Relaxed surfaces of TiTaAl2 (I4/mmm)

Miller indices refer to the conventional cell with roughly a = 4.0 Å, c = 8.2 Å. A slab's termination, or an adsorbate's site, needn't be the most stable one. Unless it was free, the lattice is the bulk crystal's, which may come from another functional.

A (112) slab (14 Al, 7 Ta and 7 Ti atoms), relaxed in r2SCAN:
28
Lattice="4.9655 0 0 0 5.6298 0 0 0 28.8134" pbc="T T F"
Al 4.043 1.383 7.345
Al 4.043 4.247 7.345
Ti 1.574 2.815 7.52
Ta 1.559 0 7.579
Ti 4.943 0 9.778
Al 2.464 1.399 9.767
Ta 4.95 2.815 9.762
Al 2.464 4.231 9.767
Ta 3.359 0 12.104
Al 0.873 1.414 12.086
Ti 3.363 2.815 12.07
Al 0.873 4.216 12.086
Ti 1.774 0 14.407
Al 4.257 1.41 14.407
Ta 1.774 2.815 14.407
Al 4.257 4.22 14.407
Ta 0.189 0 16.71
Al 2.675 1.414 16.727
Ti 0.185 2.815 16.743
Al 2.675 4.216 16.727
Ti 3.571 0 19.035
Al 1.084 1.399 19.046
Al 1.084 4.231 19.046
Ta 3.564 2.815 19.051
Ta 1.989 0 21.234
Ti 1.974 2.815 21.293
Al 4.471 1.383 21.469
Al 4.471 4.247 21.469

A (100) slab (14 Al, 7 Ta and 7 Ti atoms), relaxed in r2SCAN:
28
Lattice="3.9809 0 0 0 8.1811 0 0 0 26.8426" pbc="T T F"
Ti 0 0 7.505
Al 1.99 2.089 7.456
Ta 0 4.091 7.524
Al 1.99 6.092 7.456
Ta 1.99 0 9.43
Al 0 2.054 9.405
Al 0 6.127 9.405
Ti 1.99 4.091 9.458
Ti 0 0 11.427
Al 1.99 2.044 11.431
Ta 0 4.091 11.448
Al 1.99 6.137 11.431
Ta 1.99 0 13.421
Al 0 2.041 13.421
Ti 1.99 4.091 13.421
Al 0 6.14 13.421
Ti 0 0 15.416
Al 1.99 2.044 15.412
Ta 0 4.091 15.395
Al 1.99 6.137 15.412
Ta 1.99 0 17.413
Al 0 2.054 17.437
Ti 1.99 4.091 17.384
Al 0 6.127 17.437
Ti 0 0 19.338
Ta 0 4.091 19.318
Al 1.99 2.089 19.386
Al 1.99 6.092 19.386

A (101) slab (16 Al, 8 Ta and 8 Ti atoms), relaxed in r2SCAN:
32
Lattice="3.9809 0 0 0 9.0982 0 0 0 29.2183" pbc="T T F"
Ti 0 9.067 7.675
Al 1.99 1.817 8.375
Al 0 6.345 8.353
Ta 0 3.626 9.208
Ta 1.99 8.24 9.33
Al 1.99 5.471 10.039
Al 0 0.984 10.183
Ti 1.99 2.82 11.029
Ti 0 7.347 11.042
Al 0 4.636 11.86
Al 1.99 0.103 11.979
Ta 1.99 6.466 12.804
Ta 0 1.949 12.857
Al 1.99 3.773 13.696
Al 0 8.323 13.73
Ti 0 5.591 14.566
Ti 1.99 1.089 14.652
Al 0 2.907 15.522
Al 1.99 7.456 15.489
Ta 0 0.214 16.415
Ta 1.99 4.731 16.361
Al 0 6.577 17.239
Al 1.99 2.044 17.358
Ti 0 3.86 18.19
Ti 1.99 8.432 18.176
Al 1.99 5.696 19.035
Al 0 1.209 19.179
Ta 0 7.539 19.888
Ta 1.99 3.054 20.011
Al 0 4.863 20.843
Al 1.99 0.335 20.865
Ti 1.99 6.711 21.543

A (213) slab (28 Al, 14 Ta and 14 Ti atoms), relaxed in r2SCAN:
56
Lattice="8.9015 0 0 -1.7803 9.7701 0 0 0 25.3352" pbc="T T F"
Ti 0.012 0.068 7.678
Al 0.92 2.729 7.868
Al 0.008 7.681 7.914
Ta 2.621 0.558 8.303
Ta 1.68 5.433 8.34
Al 3.539 3.23 8.463
Al 2.642 8.081 8.464
Ti 5.341 0.97 8.967
Ti 4.397 5.868 8.99
Al 6.253 3.725 9.177
Al 5.344 8.542 9.291
Ta 7.122 6.402 9.693
Ta 8.011 1.461 9.757
Al -0.041 4.169 10.009
Al -0.874 9.046 10.122
Ti 1.787 1.944 10.461
Ti 0.899 6.805 10.473
Al 2.661 4.626 10.78
Al 1.793 9.519 10.792
Ta 4.475 2.44 11.131
Ta 3.581 7.322 11.172
Al 5.35 5.136 11.524
Al 6.226 0.242 11.561
Ti 7.116 2.978 11.906
Ti 6.234 7.837 11.958
Al -0.022 0.73 12.327
Al -0.923 5.619 12.283
Ta 0.873 3.417 12.649
Ta 0.018 8.281 12.686
Al 2.692 1.197 13.008
Al 1.814 6.079 13.052
Ti 3.557 3.861 13.378
Ti 2.675 8.719 13.429
Al 5.346 1.685 13.774
Al 4.442 6.562 13.811
Ta 6.211 4.376 14.163
Ta 5.316 9.258 14.204
Al 7.998 2.178 14.544
Al 7.13 7.072 14.555
Ti -0.008 4.892 14.862
Ti -0.897 9.753 14.874
Al 1.764 2.652 15.214
Al 0.931 7.528 15.326
Ta 3.561 0.466 15.579
Ta 2.669 5.295 15.643
Al 4.448 3.155 16.044
Al 3.539 7.972 16.158
Ti 5.395 5.829 16.345
Ti 6.231 0.957 16.368
Al 7.15 3.616 16.871
Al 6.253 8.468 16.872
Ta 0.05 1.369 17.033
Ta -0.79 6.264 16.995
Al 0.882 4.016 17.421
Al -0.03 8.968 17.467
Ti 2.658 1.859 17.657
